Relaxed structures: Pm-3m LuMg(100) on Pnma NiSi(001)

6 cells of LuMg(100) on 5 of NiSi(001), with [012] along [120]; the film is strained by +2.6% and +0.3% in the plane and −1.4% along its normal. The learned potential PET-MAD placed the film on the substrate, for up to three pairs of terminations. DFT then relaxed up to 6 Å on each side of the interface, with the rest of the substrate held and the rest of the film rigid, and the same atoms of each slab alone.

The interface (24 Lu, 24 Mg, 50 Ni and 50 Si atoms), relaxed in r2SCAN+rVV10:
148
Lattice="-6.657 5.109 0 -3.3285 -10.218 0 0 0 40.32" pbc="T T F"
Si -4.159 -9.282 6.658
Si -7.488 -4.173 6.658
Si -4.159 -4.173 6.658
Si -7.488 0.936 6.658
Si -4.159 0.936 6.658
Ni -5.825 -7.796 7.075
Ni -9.154 -2.687 7.075
Ni -5.825 -2.687 7.075
Ni -2.497 -2.687 7.075
Ni -5.825 2.421 7.075
Ni -9.153 -5.196 7.738
Ni -5.824 -5.196 7.738
Ni -2.496 -5.196 7.738
Ni -5.824 -0.087 7.738
Ni -2.496 -0.087 7.738
Si -7.489 -6.755 8.213
Si -4.161 -6.755 8.213
Si -7.489 -1.646 8.213
Si -4.161 -1.646 8.213
Si -0.832 -1.646 8.213
Si -9.153 -3.497 9.23
Si -5.825 -3.497 9.23
Si -2.496 -3.497 9.23
Si -5.825 1.612 9.23
Si -2.496 1.612 9.23
Ni -7.49 -5.085 9.785
Ni -4.161 -5.085 9.785
Ni -7.49 0.024 9.785
Ni -4.161 0.024 9.785
Ni -0.833 0.024 9.785
Ni -4.161 -7.619 10.446
Ni -7.489 -2.51 10.446
Ni -4.161 -2.51 10.446
Ni -0.832 -2.51 10.446
Ni -4.161 2.599 10.446
Si -5.824 -6.025 11.042
Si -2.496 -6.025 11.042
Si -5.824 -0.916 11.042
Si -2.496 -0.916 11.042
Si -5.824 4.193 11.042
Si -4.161 -9.304 11.957
Si -7.489 -4.195 11.957
Si -4.161 -4.195 11.957
Si -7.489 0.914 11.957
Si -4.161 0.914 11.957
Ni -5.825 -7.705 12.546
Ni -9.153 -2.595 12.546
Ni -5.825 -2.595 12.546
Ni -2.496 -2.595 12.546
Ni -5.825 2.513 12.546
Ni -9.153 -5.15 13.228
Ni -5.825 -5.15 13.228
Ni -2.496 -5.15 13.228
Ni -5.825 -0.041 13.228
Ni -2.496 -0.041 13.228
Si -7.489 -6.749 13.817
Si -4.161 -6.749 13.817
Si -7.489 -1.64 13.817
Si -4.161 -1.64 13.817
Si -0.832 -1.64 13.817
Si -9.165 -3.483 14.729
Si -2.487 -3.468 14.717
Si -5.819 1.656 14.736
Si -5.824 -3.489 14.784
Si -2.48 1.632 14.751
Ni -7.503 0.046 15.246
Ni -4.174 0.059 15.318
Ni -7.505 -5.094 15.366
Ni -4.129 -5.085 15.364
Ni -0.794 0.026 15.385
Ni -4.157 -7.653 16.007
Ni -7.55 -2.538 15.993
Ni -4.105 -2.541 15.968
Ni -0.838 -2.46 15.994
Ni -4.14 2.596 16.029
Si -5.843 -0.981 16.506
Si -5.789 -6.068 16.616
Si -2.539 -0.89 16.604
Si -2.481 -6.059 16.672
Si -5.787 4.171 16.726
Si -7.463 0.934 17.352
Si -4.158 -9.39 17.619
Si -7.591 -4.083 17.623
Si -4.222 0.987 17.592
Si -4.066 -4.209 17.654
Ni -5.79 -2.701 17.922
Ni -2.535 -2.565 18.108
Ni -2.775 -7.699 18.24
Ni -5.562 -7.668 18.254
Ni -5.922 2.482 18.254
Ni -5.984 -0.173 18.627
Ni -5.882 -5.132 18.693
Ni -2.179 -5.106 18.774
Ni -2.653 -0.075 18.754
Ni -9.034 -5.182 18.933
Si -7.401 -6.864 19.284
Si -4.412 -1.666 19.332
Si -1.029 -1.395 19.458
Si -3.941 -6.197 19.672
Lu -7.485 -2.1 20.026
Si -7.167 1.175 19.974
Lu -4.231 -8.886 20.556
Lu -4.365 0.744 20.675
Lu -3.103 -3.535 20.863
Lu -6.138 -5.335 21.237
Lu -5.939 3.381 21.395
Mg -3.451 -6.262 22.622
Mg -5.36 -2.289 22.629
Mg -2.064 -0.861 22.721
Mg -6.984 0.683 22.714
Mg -8.552 -4.061 22.82
Mg -3.408 2.476 23.049
Lu -2.814 -3.448 24.535
Lu -4.35 -8.619 24.644
Lu -6.016 -5.058 24.608
Lu -4.458 -0.009 24.646
Lu -7.728 -1.7 24.691
Lu -6.081 3.409 24.667
Mg -3.573 -5.974 26.458
Mg -8.566 -4.271 26.458
Mg -5.237 -2.568 26.458
Mg -1.909 -0.865 26.458
Mg -6.902 0.838 26.458
Mg -3.573 2.541 26.458
Lu -4.405 -8.528 28.288
Lu -6.069 -5.122 28.288
Lu -2.741 -3.419 28.288
Lu -7.734 -1.716 28.288
Lu -4.405 -0.013 28.288
Lu -6.069 3.393 28.288
Mg -3.57 -5.973 30.076
Mg -8.563 -4.271 30.076
Mg -5.234 -2.568 30.076
Mg -1.906 -0.865 30.076
Mg -6.898 0.838 30.076
Mg -3.57 2.541 30.076
Lu -4.402 -8.529 31.9
Lu -6.066 -5.123 31.9
Lu -2.737 -3.42 31.9
Lu -7.73 -1.717 31.9
Lu -4.402 -0.014 31.9
Lu -6.066 3.392 31.9
Mg -3.57 -5.976 33.761
Mg -8.563 -4.273 33.761
Mg -5.234 -2.57 33.761
Mg -1.906 -0.867 33.761
Mg -6.898 0.836 33.761
Mg -3.57 2.539 33.761

The strained slab of Pm-3m LuMg(100) alone (24 Lu and 24 Mg atoms), relaxed in r2SCAN+rVV10:
48
Lattice="-6.657 5.109 0 -3.3285 -10.218 0 0 0 25.92" pbc="T T F"
Lu -4.422 -8.542 6.62
Lu -6.086 -5.136 6.62
Lu -2.758 -3.433 6.62
Lu -7.75 -1.73 6.62
Lu -4.422 -0.027 6.62
Lu -6.086 3.379 6.62
Mg -3.59 -5.988 8.364
Mg -8.583 -4.285 8.364
Mg -5.254 -2.582 8.364
Mg -1.926 -0.879 8.364
Mg -6.919 0.824 8.364
Mg -3.59 2.527 8.364
Lu -4.422 -8.543 10.165
Lu -6.086 -5.136 10.165
Lu -2.758 -3.434 10.165
Lu -7.751 -1.73 10.165
Lu -4.422 -0.028 10.165
Lu -6.086 3.379 10.165
Mg -3.591 -5.988 12.002
Mg -8.584 -4.285 12.002
Mg -5.255 -2.582 12.002
Mg -1.927 -0.879 12.002
Mg -6.92 0.824 12.002
Mg -3.591 2.527 12.002
Lu -4.423 -8.543 13.831
Lu -6.087 -5.137 13.831
Lu -2.759 -3.434 13.831
Lu -7.752 -1.731 13.831
Lu -4.423 -0.028 13.831
Lu -6.087 3.378 13.831
Mg -3.588 -5.988 15.62
Mg -8.581 -4.285 15.62
Mg -5.252 -2.582 15.62
Mg -1.924 -0.879 15.62
Mg -6.916 0.824 15.62
Mg -3.588 2.527 15.62
Lu -4.42 -8.543 17.444
Lu -6.084 -5.137 17.444
Lu -2.755 -3.434 17.444
Lu -7.748 -1.731 17.444
Lu -4.42 -0.028 17.444
Lu -6.084 3.378 17.444
Mg -3.588 -5.99 19.305
Mg -8.581 -4.287 19.305
Mg -5.252 -2.584 19.305
Mg -1.924 -0.881 19.305
Mg -6.916 0.822 19.305
Mg -3.588 2.525 19.305

The interface (24 Lu, 24 Mg, 50 Ni and 50 Si atoms), relaxed in r2SCAN+rVV10:
148
Lattice="-6.657 5.109 0 -3.3285 -10.218 0 0 0 40.32" pbc="T T F"
Si -4.159 -9.282 6.93
Si -7.488 -4.173 6.93
Si -4.159 -4.173 6.93
Si -7.488 0.936 6.93
Si -4.159 0.936 6.93
Ni -5.825 -7.796 7.347
Ni -9.154 -2.687 7.347
Ni -5.825 -2.687 7.347
Ni -2.497 -2.687 7.347
Ni -5.825 2.421 7.347
Ni -9.153 -5.196 8.009
Ni -5.824 -5.196 8.009
Ni -2.496 -5.196 8.009
Ni -5.824 -0.087 8.009
Ni -2.496 -0.087 8.009
Si -7.489 -6.755 8.485
Si -4.161 -6.755 8.485
Si -7.489 -1.646 8.485
Si -4.161 -1.646 8.485
Si -0.832 -1.646 8.485
Si -9.153 -3.497 9.502
Si -5.825 -3.497 9.502
Si -2.496 -3.497 9.502
Si -5.825 1.612 9.502
Si -2.496 1.612 9.502
Ni -7.49 -5.085 10.057
Ni -4.161 -5.085 10.057
Ni -7.49 0.024 10.057
Ni -4.161 0.024 10.057
Ni -0.833 0.024 10.057
Ni -4.161 -7.619 10.718
Ni -7.489 -2.51 10.718
Ni -4.161 -2.51 10.718
Ni -0.832 -2.51 10.718
Ni -4.161 2.599 10.718
Si -5.824 -6.025 11.314
Si -2.496 -6.025 11.314
Si -5.824 -0.916 11.314
Si -2.496 -0.916 11.314
Si -5.824 4.193 11.314
Si -4.161 -9.304 12.229
Si -7.489 -4.195 12.229
Si -4.161 -4.195 12.229
Si -7.489 0.914 12.229
Si -4.161 0.914 12.229
Ni -5.825 -7.705 12.817
Ni -9.153 -2.595 12.817
Ni -5.825 -2.595 12.817
Ni -2.496 -2.595 12.817
Ni -5.825 2.513 12.817
Ni -9.153 -5.15 13.5
Ni -5.825 -5.15 13.5
Ni -2.496 -5.15 13.5
Ni -5.825 -0.041 13.5
Ni -2.496 -0.041 13.5
Si -7.489 -6.749 14.088
Si -4.161 -6.749 14.088
Si -7.489 -1.64 14.088
Si -4.161 -1.64 14.088
Si -0.832 -1.64 14.088
Si -9.158 -3.469 15.011
Si -5.838 -3.474 14.999
Si -5.802 1.617 14.989
Si -2.515 1.641 15.012
Si -2.472 -3.472 15.052
Ni -7.505 -5.082 15.622
Ni -4.157 -5.07 15.581
Ni -4.148 0.023 15.614
Ni -0.849 0.049 15.605
Ni -7.459 0.028 15.664
Ni -7.496 -2.527 16.242
Ni -4.168 -7.622 16.265
Ni -4.204 -2.487 16.256
Ni -7.396 2.551 16.263
Ni -4.189 2.573 16.269
Si -5.828 -6.051 16.863
Si -2.488 -6.068 16.861
Si -2.466 -0.983 16.865
Si -5.861 4.203 16.9
Si -5.811 -0.896 16.999
Si -4.249 -4.092 17.745
Si -7.512 -4.302 17.826
Si -4.113 0.862 17.832
Si -4.22 -9.174 17.863
Si -7.402 0.892 17.982
Ni -2.392 -2.737 18.218
Ni -6.01 -7.669 18.415
Ni -6.139 -2.616 18.377
Ni -5.696 2.546 18.415
Ni -8.906 -2.593 18.468
Ni -2.741 -5.211 18.944
Ni -5.661 -5.198 19.045
Ni -2.418 -0.184 19.015
Ni -9.327 -5.161 19.067
Ni -5.655 -0.033 19.203
Si -4.116 -6.906 19.447
Si -0.889 -1.774 19.644
Si -7.563 -6.36 19.725
Si -7.518 -1.17 19.774
Mg -4.186 -2.383 19.925
Mg -7.173 -3.669 20.53
Si -3.831 0.113 20.747
Mg -4.325 -9.251 20.819
Mg -1.838 -4.099 20.95
Mg -5.683 2.037 21.04
Mg -5.672 -6.517 21.423
Lu -2.678 -6.965 22.023
Lu -6.059 -0.815 22.219
Lu -1.962 -1.538 22.381
Lu -8.318 -5.534 22.612
Lu -4.681 -3.862 22.72
Lu -3.37 1.395 23.112
Mg -2.115 -4.591 24.254
Mg -6.024 2.17 24.283
Mg -3.975 -9.569 24.406
Mg -7.333 -2.947 24.399
Mg -5.595 -6.276 24.46
Mg -4.066 -1.255 24.658
Lu -3.183 -7.152 26.292
Lu -8.176 -5.449 26.292
Lu -4.847 -3.746 26.292
Lu -1.519 -2.043 26.292
Lu -6.512 -0.34 26.292
Lu -3.183 1.363 26.292
Mg -5.68 -6.3 28.122
Mg -2.351 -4.597 28.122
Mg -7.344 -2.894 28.122
Mg -4.015 -1.191 28.122
Mg -0.687 0.512 28.122
Mg -5.68 2.215 28.122
Lu -3.185 -7.151 29.922
Lu -8.177 -5.448 29.922
Lu -4.849 -3.745 29.922
Lu -1.52 -2.042 29.922
Lu -6.513 -0.339 29.922
Lu -3.185 1.364 29.922
Mg -5.675 -6.296 31.719
Mg -2.347 -4.593 31.719
Mg -7.34 -2.89 31.719
Mg -4.011 -1.187 31.719
Mg -0.683 0.516 31.719
Mg -5.675 2.219 31.719
Lu -3.178 -7.151 33.509
Lu -8.171 -5.448 33.509
Lu -4.842 -3.745 33.509
Lu -1.514 -2.042 33.509
Lu -6.507 -0.339 33.509
Lu -3.178 1.364 33.509

The strained slab of Pm-3m LuMg(100) alone (24 Lu and 24 Mg atoms), relaxed in r2SCAN+rVV10:
48
Lattice="-6.657 5.109 0 -3.3285 -10.218 0 0 0 25.92" pbc="T T F"
Mg -5.692 -6.345 6.56
Mg -2.364 -4.642 6.56
Mg -7.357 -2.939 6.56
Mg -4.028 -1.236 6.56
Mg -0.7 0.467 6.56
Mg -5.692 2.17 6.56
Lu -3.196 -7.197 8.482
Lu -8.189 -5.494 8.482
Lu -4.86 -3.791 8.482
Lu -1.532 -2.088 8.482
Lu -6.524 -0.385 8.482
Lu -3.196 1.318 8.482
Mg -5.693 -6.345 10.302
Mg -2.365 -4.642 10.302
Mg -7.357 -2.939 10.302
Mg -4.029 -1.236 10.302
Mg -0.7 0.467 10.302
Mg -5.693 2.17 10.302
Lu -3.197 -7.197 12.089
Lu -8.19 -5.494 12.089
Lu -4.862 -3.791 12.089
Lu -1.533 -2.088 12.089
Lu -6.526 -0.385 12.089
Lu -3.197 1.318 12.089
Mg -5.694 -6.345 13.919
Mg -2.365 -4.642 13.919
Mg -7.358 -2.939 13.919
Mg -4.029 -1.236 13.919
Mg -0.701 0.467 13.919
Mg -5.694 2.17 13.919
Lu -3.199 -7.196 15.719
Lu -8.192 -5.493 15.719
Lu -4.863 -3.79 15.719
Lu -1.535 -2.087 15.719
Lu -6.527 -0.384 15.719
Lu -3.199 1.319 15.719
Mg -5.69 -6.341 17.516
Mg -2.361 -4.638 17.516
Mg -7.354 -2.935 17.516
Mg -4.025 -1.232 17.516
Mg -0.697 0.471 17.516
Mg -5.69 2.174 17.516
Lu -3.192 -7.196 19.306
Lu -8.185 -5.493 19.306
Lu -4.856 -3.79 19.306
Lu -1.528 -2.087 19.306
Lu -6.521 -0.384 19.306
Lu -3.192 1.319 19.306
